Relaxed crystal structures

MnAsS3 (C2/m), relaxed in r2SCAN+rVV10:
{"group": "C2/m", "cell": {"a": 6.156, "b": 10.67, "c": 6.844, "beta": 107.65}, "sites": [["Mn", "4g", 0, 0.1677, 0], ["As", "4i", 0.4366, 0, 0.8163], ["S", "4i", 0.2423, 0, 0.2527], ["S", "8j", 0.2579, 0.3282, 0.2525]]}

MnSbS3 (C2/m), relaxed in r2SCAN+rVV10:
{"group": "C2/m", "cell": {"a": 6.63, "b": 11.369, "c": 6.237, "beta": 112}, "sites": [["Mn", "4g", 0, 0.175, 0], ["Sb", "4i", 0.3956, 0, 0.7509], ["S", "4i", 0.2399, 0, 0.2821], ["S", "8j", 0.2843, 0.3171, 0.2506]]}

MnPSe3 (C2/m), relaxed in r2SCAN+rVV10:
{"group": "C2/m", "cell": {"a": 6.347, "b": 11.001, "c": 7.073, "beta": 107.01}, "sites": [["Mn", "4g", 0, 0.1673, 0], ["P", "4i", 0.4464, 0, 0.8357], ["Se", "4i", 0.2483, 0, 0.2501], ["Se", "8j", 0.2483, 0.3336, 0.2515]]}

MnAsSe3 (C2/m), relaxed in r2SCAN+rVV10:
{"group": "C2/m", "cell": {"a": 6.453, "b": 11.191, "c": 7.142, "beta": 107.43}, "sites": [["Mn", "4g", 0, 0.1676, 0], ["As", "4i", 0.4401, 0, 0.8217], ["Se", "4i", 0.2342, 0, 0.2534], ["Se", "8j", 0.2597, 0.3251, 0.2536]]}

MnS (Fm-3m), relaxed in r2SCAN+U+rVV10:
{"group": "Fm-3m", "cell": {"a": 5.2}, "sites": [["Mn", "4a", 0, 0, 0], ["S", "4b", 0.5, 0.5, 0.5]]}
